Relaxed point defects in ZnGaAsS (R3m)

Each is one defect in a periodic cell, named by the atoms that it adds and removes. Nearby atoms may have rearranged, and its site needn't be the most stable one. Unless it was free, the lattice is the bulk crystal's, which may come from another functional.

Zn in place of one S atom (As12Ga12S11Zn13, charge -3, atomic moments summing to 0.6 μB), loosely relaxed in r2SCAN:
48
Lattice="-7.8446 2.2645 -6.3862 -1.9611 -7.9259 -6.3862 -9.8057 1.1323 6.3862" pbc="T T T"
Ga -9.8 -3.437 -9.588
As -11.768 -4.528 -8.673
As -7.791 -4.5 -8.73
Zn -9.803 -5.658 -6.934
Zn -15.74 -4.498 -6.516
Zn -9.8 -1.139 -6.348
Zn -7.879 -4.548 -6.021
Zn -11.751 -4.576 -5.943
S -13.883 -5.666 -5.574
S -5.772 -5.662 -5.577
S -15.661 -2.252 -5.633
S -11.782 -2.199 -5.558
S -7.789 -2.167 -5.575
S -9.792 1.139 -5.557
Ga -9.844 -5.687 -4.526
Ga -15.665 -2.249 -3.27
Ga -13.709 -5.714 -3.202
Ga -5.916 -5.721 -3.192
Ga -11.673 -2.286 -3.191
Ga -7.911 -2.265 -3.191
Ga -3.932 -2.268 -3.215
Ga -9.791 1.14 -3.175
Ga -13.703 1.225 -3.197
Ga -5.915 1.155 -3.202
As -8.056 -6.64 -2.582
As -9.779 -3.655 -2.576
As -13.699 -3.396 -2.44
As -5.888 -3.401 -2.432
As -1.969 -3.412 -2.396
As -15.674 0.025 -2.439
As -11.769 0.002 -2.394
As -3.941 0.002 -2.393
As -7.844 -0.005 -2.288
Zn -9.797 -3.457 -0.124
Zn -13.67 -3.405 -0.004
Zn -5.851 -3.381 -0.005
Zn -15.664 0.049 -0.003
Zn -11.742 0.011 0.03
Zn -3.924 0.004 0.042
Zn -7.881 0.038 0.438
S -11.739 -4.57 0.812
S -9.887 -1.264 0.814
S -5.838 -1.181 0.823
S -13.721 -1.133 0.803
S -15.711 2.303 0.813
Ga -9.841 -1.086 3.186
As -9.655 1.222 3.83
Zn -9.821 1.122 6.269

Zn in place of one As atom (As11Ga12S12Zn13, charge +1), relaxed in r2SCAN:
48
Lattice="-7.8446 2.2645 -6.3862 -1.9611 -7.9259 -6.3862 -9.8057 1.1323 6.3862" pbc="T T T"
Ga -9.75 -3.225 -9.573
Zn -7.913 -4.559 -9.015
As -11.717 -4.502 -8.84
Zn -15.699 -4.594 -6.419
Zn -19.587 -4.518 -6.364
Zn -11.798 -4.512 -6.423
Zn -9.861 -1.082 -6.404
Zn -7.863 -4.523 -5.946
S -5.898 -5.686 -5.652
S -15.74 -2.299 -5.66
S -13.724 -5.679 -5.618
S -9.819 -5.667 -5.628
S -11.797 -2.262 -5.63
S -7.878 -2.244 -5.64
S -9.796 1.15 -5.58
Ga -15.547 -2.21 -3.375
Ga -13.703 -5.724 -3.28
Ga -5.863 -5.697 -3.257
Ga -3.977 -2.297 -3.312
Ga -11.791 -2.249 -3.294
Ga -13.733 1.094 -3.299
Ga -9.781 -5.644 -3.236
Ga -7.861 -2.208 -3.245
Ga -5.688 1.113 -3.212
Ga -9.776 1.158 -3.248
As -7.84 -6.845 -2.466
As -13.745 -3.453 -2.451
As -9.839 -3.363 -2.457
As -5.927 -3.42 -2.484
As -15.746 -0.018 -2.46
As -11.766 0.002 -2.455
As -7.79 0.061 -2.458
As -2.013 -3.272 -2.434
As -3.844 -0.106 -2.437
Zn -5.898 -3.412 -0.06
Zn -13.717 -3.389 -0.016
Zn -9.871 -3.384 -0.022
Zn -3.921 -0.064 -0.022
Zn -15.683 0.007 -0.026
Zn -11.773 -0.003 -0.027
Zn -7.847 -0.034 -0.042
S -13.746 -1.139 0.74
S -11.784 -4.516 0.802
S -5.901 -1.168 0.751
S -9.819 -1.121 0.768
S -15.676 2.241 0.788
Ga -9.839 -1.088 3.108
As -9.767 1.15 3.964

Zn in place of one As atom (As11Ga12S12Zn13, charge +3), loosely relaxed in r2SCAN:
48
Lattice="-7.8446 2.2645 -6.3862 -1.9611 -7.9259 -6.3862 -9.8057 1.1323 6.3862" pbc="T T T"
Ga -10.118 -3.208 -9.778
As -11.742 -4.615 -8.782
Zn -7.895 -4.553 -8.738
Zn -15.634 -4.542 -6.386
Zn -9.845 -1.157 -6.367
Zn -11.761 -4.517 -6.334
Zn -7.816 -4.517 -5.887
S -13.706 -5.67 -5.601
S -9.786 -5.651 -5.583
S -5.853 -5.674 -5.597
S -15.715 -2.279 -5.598
S -11.789 -2.272 -5.609
S -7.838 -2.236 -5.596
S -9.824 1.118 -5.634
Ga -5.879 0.768 -3.386
Ga -13.699 -5.688 -3.282
Ga -3.931 -2.272 -3.257
Ga -11.771 -2.248 -3.277
Ga -15.469 -2.14 -3.326
Ga -13.715 1.116 -3.273
Ga -9.856 1.097 -3.33
Ga -5.858 -5.664 -3.215
Ga -9.77 -5.641 -3.193
Ga -7.829 -2.251 -3.214
As -7.824 -6.827 -2.421
As -13.722 -3.446 -2.414
As -9.823 -3.364 -2.422
As -5.877 -3.399 -2.425
As -1.943 -3.362 -2.409
As -15.725 0.025 -2.412
As -11.783 -0.011 -2.426
As -3.885 -0.006 -2.41
As -7.903 0.055 -2.396
Zn -5.888 -3.393 -0.004
Zn -13.726 -3.343 0
Zn -9.789 -3.345 -0.001
Zn -15.647 -0.017 0.004
Zn -11.741 0.009 0.001
Zn -7.828 -0.001 0.05
Zn -3.957 -0.03 0.018
Zn -0.033 -0.018 -0.013
S -11.748 -4.539 0.76
S -13.707 -1.117 0.794
S -9.796 -1.112 0.787
S -5.898 -1.145 0.782
S -15.689 2.289 0.765
Ga -9.809 -1.098 3.104
As -9.786 1.141 3.958

Zn in place of one As atom (As11Ga12S12Zn13, charge -1), loosely relaxed in r2SCAN:
48
Lattice="-7.8446 2.2645 -6.3862 -1.9611 -7.9259 -6.3862 -9.8057 1.1323 6.3862" pbc="T T T"
Zn -9.778 -5.646 -12.702
Ga -9.563 -3.232 -9.623
As -11.6 -4.486 -8.796
Zn -7.944 -4.585 -8.565
Zn -15.674 -4.613 -6.432
Zn -3.987 -4.551 -6.433
Zn -11.731 -4.537 -6.369
Zn -5.924 -1.176 -6.433
Zn -9.792 -1.114 -6.361
Zn -7.932 -4.581 -6.267
S -15.72 -2.281 -5.809
S -13.703 -5.675 -5.574
S -11.786 -2.252 -5.606
S -5.88 -5.703 -5.532
S -7.869 -2.24 -5.532
S -9.787 1.142 -5.539
S -9.857 -5.69 -5.447
Ga -16.02 -2.457 -3.532
Ga -11.874 -2.265 -3.26
Ga -3.962 -2.29 -3.291
Ga -13.779 1.037 -3.264
Ga -13.678 -5.675 -3.2
Ga -5.789 -5.724 -3.208
Ga -7.85 -2.153 -3.207
Ga -9.747 1.162 -3.193
Ga -5.616 1.261 -3.235
Ga -9.754 -5.632 -3.125
As -7.798 -6.887 -2.452
As -13.912 -3.375 -2.492
As -5.915 -3.417 -2.471
As -9.861 -3.311 -2.451
As -15.759 -0.174 -2.492
As -1.993 -3.288 -2.408
As -3.841 -0.084 -2.412
As -11.759 0.003 -2.422
As -7.719 0.121 -2.411
Zn -5.857 -3.386 -0.064
Zn -9.872 -3.342 -0.045
Zn -11.767 -0.006 0.012
Zn -7.835 0.04 0.014
Zn -3.899 -0.007 0.02
S -11.795 -4.478 0.762
S -5.885 -1.161 0.775
S -13.743 -1.148 0.756
S -9.801 -1.104 0.813
S -15.656 2.215 0.763
Ga -9.793 -1.089 3.186
As -9.758 1.156 4.037

Zn in place of one As atom (As11Ga12S12Zn13, charge -3), loosely relaxed in r2SCAN:
48
Lattice="-7.8446 2.2645 -6.3862 -1.9611 -7.9259 -6.3862 -9.8057 1.1323 6.3862" pbc="T T T"
Ga -9.632 -3.646 -9.651
As -11.774 -4.539 -8.815
Zn -7.728 -4.459 -8.676
Zn -9.748 -1.144 -6.461
Zn -11.763 -4.558 -6.402
Zn -15.721 -4.524 -6.415
Zn -7.866 -4.546 -6.417
S -15.644 -2.234 -5.712
S -13.761 -5.658 -5.606
S -11.737 -2.271 -5.622
S -9.829 1.121 -5.601
S -9.862 -5.698 -5.523
S -5.836 -5.662 -5.535
S -7.824 -2.22 -5.537
Ga -15.778 -2.314 -3.316
Ga -11.73 -2.289 -3.264
Ga -13.731 1.179 -3.264
Ga -6.012 1.411 -3.263
Ga -9.895 -5.71 -3.207
Ga -13.809 -5.633 -3.22
Ga -5.852 -5.642 -3.218
Ga -7.812 -2.242 -3.221
Ga -3.81 -2.197 -3.214
Ga -9.829 1.118 -3.219
As -7.851 -6.753 -2.456
As -1.965 -3.544 -2.499
As -9.774 -3.419 -2.458
As -5.814 -3.355 -2.463
As -13.707 -3.344 -2.495
As -15.632 -0.007 -2.491
As -11.791 -0.013 -2.458
As -4.05 0.074 -2.499
As -7.855 0 -2.427
Zn -13.734 -3.389 -0.061
Zn -15.685 -0.006 -0.056
Zn -3.902 0.058 -0.076
Zn -9.819 -3.419 -0.032
Zn -5.843 -3.38 -0.048
Zn -11.777 -0.002 -0.024
Zn -7.863 0.012 -0.014
S -11.795 -4.535 0.694
S -15.711 2.246 0.693
S -9.823 -1.155 0.781
S -13.714 -1.127 0.772
S -5.868 -1.113 0.764
Ga -9.823 -1.217 3.167
As -9.905 1.074 3.938
Zn -9.821 1.126 6.351

Zn in place of one As atom (As11Ga12S12Zn13, charge +2, atomic moments summing to 0.6 μB), relaxed in r2SCAN:
48
Lattice="-7.8446 2.2645 -6.3862 -1.9611 -7.9259 -6.3862 -9.8057 1.1323 6.3862" pbc="T T T"
Ga -9.903 -3.246 -9.686
Zn -7.916 -4.566 -9.022
As -11.734 -4.56 -8.82
Zn -15.664 -4.567 -6.414
Zn -11.783 -4.512 -6.39
Zn -9.856 -1.123 -6.402
Zn -7.839 -4.525 -5.894
S -13.715 -5.676 -5.616
S -9.804 -5.656 -5.621
S -5.877 -5.686 -5.633
S -15.721 -2.285 -5.644
S -11.795 -2.267 -5.627
S -7.858 -2.243 -5.632
S -9.809 1.13 -5.617
Ga -15.504 -2.162 -3.367
Ga -13.705 -5.704 -3.287
Ga -11.783 -2.252 -3.294
Ga -3.952 -2.28 -3.296
Ga -5.804 0.98 -3.302
Ga -13.728 1.109 -3.296
Ga -9.819 1.126 -3.296
Ga -5.858 -5.677 -3.246
Ga -9.782 -5.646 -3.228
Ga -7.845 -2.228 -3.245
As -7.834 -6.831 -2.455
As -9.83 -3.367 -2.452
As -5.902 -3.406 -2.468
As -11.781 -0.007 -2.456
As -13.742 -3.447 -2.439
As -1.98 -3.322 -2.437
As -3.873 -0.05 -2.436
As -15.738 0.006 -2.437
As -7.855 0.051 -2.43
Zn -11.773 -6.787 -0.006
Zn -13.725 -3.372 -0.012
Zn -9.82 -3.355 -0.024
Zn -5.889 -3.401 -0.046
Zn -3.938 -0.052 -0.015
Zn -15.659 -0.006 -0.009
Zn -11.76 0.003 -0.029
Zn -7.834 -0.015 0.002
S -11.759 -4.518 0.765
S -5.897 -1.158 0.758
S -13.723 -1.133 0.755
S -9.809 -1.109 0.769
S -15.684 2.269 0.763
Ga -9.826 -1.092 3.099
As -9.782 1.146 3.953

Zn in place of one As atom (As11Ga12S12Zn13, charge -2, atomic moments summing to 0.6 μB), loosely relaxed in r2SCAN:
48
Lattice="-7.8446 2.2645 -6.3862 -1.9611 -7.9259 -6.3862 -9.8057 1.1323 6.3862" pbc="T T T"
Zn -9.797 -5.654 -12.759
Ga -9.603 -3.395 -9.663
As -11.682 -4.497 -8.814
Zn -7.868 -4.54 -8.644
Zn -15.703 -4.571 -6.439
Zn -11.734 -4.543 -6.393
Zn -7.87 -4.543 -6.365
Zn -9.774 -1.12 -6.422
S -15.686 -2.263 -5.771
S -13.73 -5.662 -5.606
S -11.763 -2.255 -5.622
S -9.803 1.137 -5.577
S -9.843 -5.685 -5.501
S -5.852 -5.681 -5.542
S -7.854 -2.226 -5.541
Ga -15.909 -2.389 -3.435
Ga -11.811 -2.272 -3.271
Ga -3.911 -2.258 -3.269
Ga -13.759 1.098 -3.269
Ga -5.778 1.311 -3.276
Ga -13.739 -5.666 -3.227
Ga -9.822 -5.671 -3.185
Ga -5.826 -5.695 -3.22
Ga -7.847 -2.191 -3.219
Ga -9.775 1.154 -3.211
As -7.83 -6.827 -2.465
As -13.819 -3.365 -2.51
As -9.827 -3.366 -2.465
As -5.884 -3.395 -2.476
As -1.986 -3.393 -2.465
As -15.707 -0.094 -2.504
As -11.765 0.002 -2.455
As -3.932 -0.023 -2.462
As -7.775 0.064 -2.429
Zn -13.771 -3.397 -0.074
Zn -9.848 -3.39 -0.051
Zn -5.853 -3.383 -0.064
Zn -15.714 -0.039 -0.066
Zn -11.769 0.001 -0.022
Zn -7.843 0.032 -0.008
Zn -3.899 0.027 -0.031
S -11.807 -4.5 0.711
S -15.685 2.216 0.711
S -13.728 -1.134 0.753
S -9.812 -1.133 0.779
S -5.875 -1.138 0.764
Ga -9.814 -1.141 3.157
As -9.824 1.12 3.98

Ga in place of one S atom (As12Ga13S11Zn12, charge +1), relaxed in r2SCAN:
48
Lattice="-7.8446 2.2645 -6.3862 -1.9611 -7.9259 -6.3862 -9.8057 1.1323 6.3862" pbc="T T T"
Ga -9.858 -3.382 -9.618
As -7.894 -4.555 -8.85
As -11.792 -4.511 -8.781
Zn -7.441 -4.29 -6.534
Zn -15.703 -4.546 -6.351
Zn -9.813 -1.085 -6.39
Zn -7.839 2.258 -6.36
Zn -11.807 -4.287 -6.321
Ga -10.108 -5.799 -5.672
S -5.855 -5.671 -5.586
S -13.745 -5.635 -5.597
S -15.724 -2.282 -5.598
S -7.842 -2.222 -5.58
S -11.808 -2.115 -5.58
S -9.778 1.154 -5.557
Ga -13.757 -5.64 -3.267
Ga -5.896 -5.651 -3.231
Ga -15.709 -2.278 -3.25
Ga -7.846 -2.273 -3.22
Ga -3.928 -2.268 -3.246
Ga -11.811 -2.24 -3.249
Ga -13.714 1.065 -3.239
Ga -9.799 1.141 -3.195
Ga -5.896 1.078 -3.216
Ga -9.803 -5.701 -2.947
As -9.838 -3.381 -2.451
As -7.815 -6.855 -2.424
As -13.745 -3.396 -2.427
As -5.89 -3.4 -2.428
As -1.968 -3.393 -2.425
As -15.692 -0.02 -2.425
As -11.747 -0.005 -2.379
As -7.849 -0.018 -2.367
As -3.915 -0.009 -2.423
Zn -13.687 -3.393 0.003
Zn -9.827 -3.409 0.017
Zn -5.933 -3.419 -0.011
Zn -15.656 0.026 0.005
Zn -11.748 0.009 0.042
Zn -3.89 -0.025 -0.002
Zn -7.67 -0.13 0.112
S -11.773 -4.549 0.796
S -9.791 -1.166 0.787
S -5.781 -1.23 0.813
S -13.721 -1.137 0.794
S -15.702 2.259 0.807
Ga -9.804 -1.178 3.118
As -9.854 1.097 3.935

Ga in place of one S atom (As12Ga13S11Zn12, charge -1), loosely relaxed in r2SCAN:
48
Lattice="-7.8446 2.2645 -6.3862 -1.9611 -7.9259 -6.3862 -9.8057 1.1323 6.3862" pbc="T T T"
Ga -9.84 -3.44 -9.587
As -7.781 -4.495 -8.921
As -11.801 -4.534 -8.696
Zn -7.719 -4.457 -6.508
Zn -15.711 -4.527 -6.43
Zn -9.763 -1.11 -6.348
Zn -7.863 2.259 -6.303
Zn -11.725 -4.385 -6.153
Ga -9.659 -5.573 -5.796
S -15.662 -2.248 -5.669
S -13.77 -5.627 -5.575
S -5.8 -5.637 -5.593
S -7.779 -2.2 -5.595
S -11.776 -2.13 -5.561
S -9.799 1.139 -5.498
Ga -10.096 -5.841 -3.413
Ga -15.65 -2.243 -3.337
Ga -13.802 -5.667 -3.234
Ga -5.918 -5.677 -3.238
Ga -11.752 -2.254 -3.218
Ga -7.876 -2.287 -3.238
Ga -3.925 -2.267 -3.231
Ga -13.707 1.137 -3.219
Ga -5.936 1.121 -3.203
Ga -9.81 1.127 -3.137
As -7.952 -6.764 -2.496
As -9.833 -3.515 -2.504
As -13.726 -3.393 -2.439
As -5.888 -3.399 -2.449
As -1.99 -3.439 -2.395
As -15.68 -0.002 -2.441
As -11.773 -0.006 -2.356
As -3.972 -0.006 -2.395
As -7.862 -0.028 -2.305
Zn -9.812 -3.418 -0.051
Zn -13.686 -3.388 0
Zn -5.86 -3.389 -0.036
Zn -15.655 0.034 -0.003
Zn -3.886 0.026 0.038
Zn -11.728 0.027 0.06
Zn -7.702 -0.035 0.243
S -11.759 -4.535 0.812
S -9.803 -1.185 0.809
S -5.773 -1.215 0.824
S -13.703 -1.121 0.802
S -15.695 2.274 0.811
Ga -9.845 -1.2 3.151
As -9.959 1.039 4.051

Ga in place of one S atom (As12Ga13S11Zn12, charge -3), relaxed in r2SCAN:
48
Lattice="-7.8446 2.2645 -6.3862 -1.9611 -7.9259 -6.3862 -9.8057 1.1323 6.3862" pbc="T T T"
Ga -9.814 -3.44 -9.609
As -7.783 -4.495 -8.853
As -11.822 -4.505 -8.823
Zn -15.677 -4.533 -6.4
Zn -7.846 -4.529 -6.367
Zn -9.811 -1.155 -6.387
Zn -7.907 2.225 -6.36
Zn -11.758 -4.598 -6.324
Ga -9.776 -5.645 -5.763
S -5.789 -5.644 -5.686
S -15.645 -2.239 -5.67
S -7.782 -2.191 -5.686
S -13.818 -5.687 -5.568
S -11.78 -2.239 -5.622
S -9.854 1.108 -5.568
Ga -9.812 -5.667 -3.441
Ga -5.895 -5.684 -3.336
Ga -15.665 -2.253 -3.328
Ga -11.718 -2.278 -3.277
Ga -7.872 -2.263 -3.337
Ga -3.938 -2.276 -3.262
Ga -13.714 1.182 -3.275
Ga -13.712 -5.697 -3.229
Ga -9.799 1.135 -3.2
Ga -5.923 1.144 -3.222
As -13.704 -3.395 -2.473
As -5.901 -3.406 -2.49
As -15.674 0.017 -2.476
As -7.851 -6.764 -2.415
As -9.785 -3.417 -2.417
As -1.976 -3.412 -2.435
As -7.851 -0.062 -2.435
As -11.781 -0.009 -2.434
As -3.939 -0.007 -2.44
Zn -13.66 -3.408 -0.036
Zn -9.802 -3.387 -0.016
Zn -5.818 -3.356 -0.04
Zn -11.759 0.004 -0.005
Zn -3.947 0.007 -0.007
Zn -15.667 0.063 -0.039
Zn -7.903 0.039 0.067
S -11.741 -4.562 0.794
S -9.876 -1.201 0.818
S -5.868 -1.155 0.767
S -13.734 -1.135 0.763
S -15.701 2.3 0.794
Ga -9.83 -1.104 3.158
As -9.789 1.139 4.014

Ga in place of one S atom (As12Ga13S11Zn12, charge +2, atomic moments summing to 0.5 μB), relaxed in r2SCAN:
48
Lattice="-7.8446 2.2645 -6.3862 -1.9611 -7.9259 -6.3862 -9.8057 1.1323 6.3862" pbc="T T T"
Ga -9.839 -3.366 -9.638
As -7.908 -4.566 -8.816
As -11.772 -4.541 -8.842
Zn -7.397 -4.27 -6.493
Zn -15.718 -4.523 -6.399
Zn -11.982 -4.312 -6.43
Zn -13.767 -1.166 -6.383
Zn -9.807 -1.095 -6.409
Ga -9.865 -5.701 -6.115
S -5.826 -5.676 -5.582
S -13.746 -5.647 -5.622
S -15.723 -2.289 -5.585
S -11.785 -2.179 -5.599
S -7.828 -2.205 -5.586
S -9.783 1.149 -5.6
Ga -13.762 -5.642 -3.274
Ga -3.929 -2.267 -3.264
Ga -11.818 -2.248 -3.262
Ga -13.741 1.078 -3.268
Ga -9.833 1.115 -3.261
Ga -5.875 1.089 -3.256
Ga -5.906 -5.637 -3.233
Ga -15.695 -2.27 -3.227
Ga -7.837 -2.296 -3.237
Ga -9.823 -5.673 -3.027
As -7.836 -6.838 -2.478
As -9.839 -3.371 -2.474
As -7.855 0 -2.455
As -13.741 -3.404 -2.425
As -5.882 -3.395 -2.418
As -1.971 -3.386 -2.439
As -15.7 -0.01 -2.428
As -11.775 -0.003 -2.426
As -3.92 -0.012 -2.44
Zn -11.763 -6.784 -0.016
Zn -13.661 -3.383 0.001
Zn -9.81 -3.429 -0.006
Zn -7.767 -0.304 -0.043
Zn -11.765 0.001 -0.009
Zn -3.894 -0.02 -0.023
Zn -15.642 0.053 -0.003
S -11.752 -4.543 0.785
S -9.805 -1.157 0.768
S -5.818 -1.203 0.782
S -13.72 -1.129 0.78
S -15.698 2.285 0.781
Ga -9.805 -1.168 3.116
As -9.852 1.108 3.9

Ga in place of one S atom (As12Ga13S11Zn12, charge -2, atomic moments summing to 0.6 μB), relaxed in r2SCAN:
48
Lattice="-7.8446 2.2645 -6.3862 -1.9611 -7.9259 -6.3862 -9.8057 1.1323 6.3862" pbc="T T T"
Ga -9.834 -3.438 -9.62
As -7.787 -4.495 -8.913
As -11.819 -4.516 -8.778
Zn -7.786 -4.503 -6.472
Zn -15.69 -4.531 -6.433
Zn -9.786 -1.137 -6.389
Zn -11.736 -4.473 -6.251
Zn -7.881 2.245 -6.339
Ga -9.719 -5.613 -5.795
S -5.797 -5.643 -5.661
S -15.654 -2.245 -5.682
S -7.781 -2.205 -5.662
S -13.786 -5.653 -5.583
S -11.779 -2.181 -5.607
S -9.824 1.12 -5.549
Ga -9.976 -5.76 -3.44
Ga -5.91 -5.68 -3.309
Ga -11.733 -2.262 -3.261
Ga -7.878 -2.276 -3.309
Ga -3.935 -2.272 -3.263
Ga -15.66 -2.244 -3.347
Ga -13.711 1.166 -3.263
Ga -13.758 -5.68 -3.242
Ga -9.804 1.132 -3.182
Ga -5.934 1.129 -3.23
As -7.909 -6.757 -2.471
As -9.81 -3.47 -2.473
As -13.716 -3.39 -2.475
As -5.899 -3.404 -2.488
As -15.675 0.009 -2.47
As -1.984 -3.425 -2.436
As -7.859 -0.053 -2.389
As -11.779 -0.004 -2.41
As -3.958 -0.005 -2.438
Zn -5.844 -3.379 -0.059
Zn -13.678 -3.392 -0.038
Zn -9.805 -3.398 -0.05
Zn -15.657 0.045 -0.032
Zn -11.73 0.019 0.015
Zn -3.912 0.013 -0.005
Zn -7.78 -0.005 0.139
S -11.754 -4.542 0.782
S -9.828 -1.189 0.802
S -5.814 -1.191 0.777
S -13.707 -1.123 0.767
S -15.696 2.284 0.786
Ga -9.836 -1.152 3.143
As -9.878 1.088 4.025

Ga in place of one As atom (As11Ga13S12Zn12, charge -2), relaxed in r2SCAN:
48
Lattice="-7.8446 2.2645 -6.3862 -1.9611 -7.9259 -6.3862 -9.8057 1.1323 6.3862" pbc="T T T"
Zn -9.803 -5.656 -12.763
Ga -9.719 -3.51 -9.624
As -11.776 -4.523 -8.796
Ga -7.814 -4.518 -8.74
Zn -15.708 -4.526 -6.379
Zn -11.755 -4.538 -6.374
Zn -7.852 -4.529 -6.417
Zn -9.765 -1.135 -6.413
S -13.742 -5.663 -5.584
S -11.745 -2.259 -5.592
S -15.651 -2.247 -5.647
S -9.81 1.127 -5.576
S -9.833 -5.682 -5.532
S -5.856 -5.659 -5.539
S -7.83 -2.239 -5.54
Ga -15.763 -2.313 -3.257
Ga -9.862 -5.695 -3.207
Ga -5.874 -5.658 -3.213
Ga -13.767 -5.645 -3.21
Ga -11.742 -2.275 -3.236
Ga -7.839 -2.261 -3.214
Ga -3.869 -2.235 -3.226
Ga -9.806 1.133 -3.206
Ga -13.725 1.156 -3.237
Ga -5.933 1.253 -3.235
As -1.973 -3.46 -2.454
As -13.713 -3.36 -2.46
As -15.647 -0.014 -2.463
As -3.975 0.019 -2.451
As -7.854 -6.773 -2.424
As -9.792 -3.418 -2.421
As -5.848 -3.377 -2.438
As -11.77 -0.003 -2.427
As -7.845 -0.014 -2.415
Zn -13.736 -3.393 -0.03
Zn -9.805 -3.421 0.011
Zn -5.859 -3.382 -0.015
Zn -15.692 0.001 -0.034
Zn -11.767 -0.008 0.007
Zn -7.849 0.012 0.005
Zn -3.899 0.037 -0.022
S -11.794 -4.523 0.75
S -13.727 -1.128 0.789
S -9.81 -1.149 0.806
S -5.867 -1.117 0.792
S -15.699 2.24 0.752
Ga -9.811 -1.183 3.179
As -9.859 1.097 3.972

Ga in place of one As atom (As11Ga13S12Zn12, charge -1, atomic moments summing to 0.6 μB), loosely relaxed in r2SCAN:
48
Lattice="-7.8446 2.2645 -6.3862 -1.9611 -7.9259 -6.3862 -9.8057 1.1323 6.3862" pbc="T T T"
Zn -9.802 -5.662 -12.74
Ga -9.688 -3.384 -9.655
As -11.707 -4.515 -8.791
Ga -7.869 -4.548 -8.687
Zn -15.688 -4.565 -6.393
Zn -11.737 -4.541 -6.365
Zn -7.846 -4.528 -6.352
Zn -3.953 -4.53 -6.402
Zn -5.906 -1.164 -6.404
Zn -9.782 -1.134 -6.392
S -15.689 -2.265 -5.687
S -13.721 -5.67 -5.583
S -11.767 -2.26 -5.597
S -9.812 1.129 -5.572
S -9.819 -5.671 -5.51
S -5.864 -5.675 -5.531
S -7.851 -2.241 -5.527
Ga -15.766 -2.309 -3.358
Ga -11.793 -2.266 -3.252
Ga -13.741 1.107 -3.254
Ga -5.807 1.22 -3.269
Ga -13.733 -5.679 -3.22
Ga -9.811 -5.668 -3.186
Ga -5.842 -5.689 -3.203
Ga -3.917 -2.265 -3.247
Ga -7.841 -2.219 -3.2
Ga -9.787 1.148 -3.215
As -13.781 -3.392 -2.455
As -15.709 -0.05 -2.455
As -7.834 -6.825 -2.428
As -9.825 -3.375 -2.433
As -5.881 -3.401 -2.441
As -1.985 -3.394 -2.437
As -11.767 -0.002 -2.425
As -7.805 0.046 -2.411
As -3.925 -0.027 -2.437
Zn -9.834 -3.386 -0.014
Zn -5.863 -3.384 -0.026
Zn -11.77 -0.008 0.01
Zn -7.847 0.032 0.014
Zn -3.91 0.024 -0.008
S -11.795 -4.51 0.747
S -15.682 2.225 0.747
S -13.735 -1.136 0.781
S -9.809 -1.131 0.804
S -5.882 -1.134 0.785
Ga -9.823 -1.133 3.167
As -9.814 1.124 3.994

Ga in place of one Zn atom (As12Ga13S12Zn11, charge +1), loosely relaxed in r2SCAN:
48
Lattice="-7.8446 2.2645 -6.3862 -1.9611 -7.9259 -6.3862 -9.8057 1.1323 6.3862" pbc="T T T"
Ga -9.816 -3.423 -9.592
As -11.777 -4.528 -8.787
As -7.844 -4.527 -8.793
Zn -15.653 -4.496 -6.382
Zn -11.767 -4.523 -6.355
Zn -7.853 -4.536 -6.359
Zn -3.96 -4.517 -6.387
Zn -9.788 -1.159 -6.391
Zn -5.898 -1.167 -6.379
Zn -13.716 -1.126 -6.373
S -13.735 -5.667 -5.57
S -9.816 -5.668 -5.571
S -5.889 -5.656 -5.571
S -15.682 -2.26 -5.57
S -11.755 -2.254 -5.589
S -7.851 -2.272 -5.572
S -9.77 1.158 -5.6
Ga -5.889 -5.658 -3.222
Ga -13.771 -5.634 -3.229
Ga -9.778 -5.644 -3.228
Ga -15.694 -2.266 -3.226
Ga -11.763 -2.259 -3.244
Ga -7.848 -2.269 -3.224
Ga -3.937 -2.27 -3.243
Ga -13.725 1.132 -3.242
Ga -9.798 1.141 -3.205
Ga -5.916 1.141 -3.209
As -7.843 -6.801 -2.416
As -13.722 -3.382 -2.42
As -9.813 -3.391 -2.412
As -5.886 -3.396 -2.414
As -1.975 -3.406 -2.434
As -15.678 -0.001 -2.414
As -11.764 0.003 -2.429
As -7.852 -0.007 -2.402
As -3.94 -0.001 -2.435
Zn -9.774 -3.398 0.01
Zn -11.76 -0.003 0.007
Zn -7.839 -0.005 0.031
Zn -3.942 0.036 -0.007
S -11.77 -4.573 0.786
S -13.729 -1.132 0.795
S -9.811 -1.139 0.817
S -5.867 -1.129 0.799
S -15.724 2.283 0.784
Ga -9.806 -1.181 3.158
As -9.814 1.129 3.934
Ga -9.803 1.131 6.356

Ga in place of one Zn atom (As12Ga13S12Zn11, charge -1), relaxed in r2SCAN:
48
Lattice="-7.8446 2.2645 -6.3862 -1.9611 -7.9259 -6.3862 -9.8057 1.1323 6.3862" pbc="T T T"
Ga -9.855 -5.691 -12.138
Ga -9.797 -3.346 -9.715
As -11.738 -4.542 -8.884
As -7.868 -4.541 -8.874
Zn -11.719 -4.585 -6.428
Zn -15.506 -4.535 -6.398
Zn -7.841 -4.524 -6.423
Zn -9.896 -1.237 -6.386
S -5.887 -5.661 -5.62
S -9.772 -5.645 -5.568
S -11.833 -2.36 -5.598
S -15.685 -2.258 -5.622
S -7.853 -2.263 -5.622
S -10.221 0.895 -5.558
S -13.617 -5.693 -5.544
Ga -5.871 -5.667 -3.272
Ga -15.705 -2.274 -3.276
Ga -7.84 -2.248 -3.275
Ga -9.872 1.095 -3.288
Ga -5.835 1.118 -3.332
Ga -13.671 -5.702 -3.165
Ga -9.831 -5.677 -3.166
Ga -11.79 -2.283 -3.242
Ga -3.932 -2.265 -3.218
Ga -13.756 1.12 -3.24
As -7.841 0.034 -2.5
As -7.814 -6.798 -2.438
As -13.752 -3.402 -2.435
As -9.791 -3.369 -2.442
As -5.894 -3.403 -2.436
As -1.968 -3.39 -2.409
As -15.706 -0.02 -2.433
As -11.809 -0.025 -2.39
As -3.92 -0.003 -2.409
Zn -5.889 -3.392 -0.002
Zn -13.736 -3.347 -0.016
Zn -9.728 -3.237 -0.017
Zn -15.651 -0.034 -0.014
Zn -11.794 -0.014 0.035
Zn -4.053 -0.016 -0.001
Zn -7.865 0.066 -0.045
S -11.698 -4.172 0.763
S -13.747 -1.144 0.825
S -5.991 -1.134 0.79
S -9.781 -1.018 0.838
S -15.343 2.145 0.761
Ga -9.814 -1.067 3.218
As -9.785 1.14 4.187
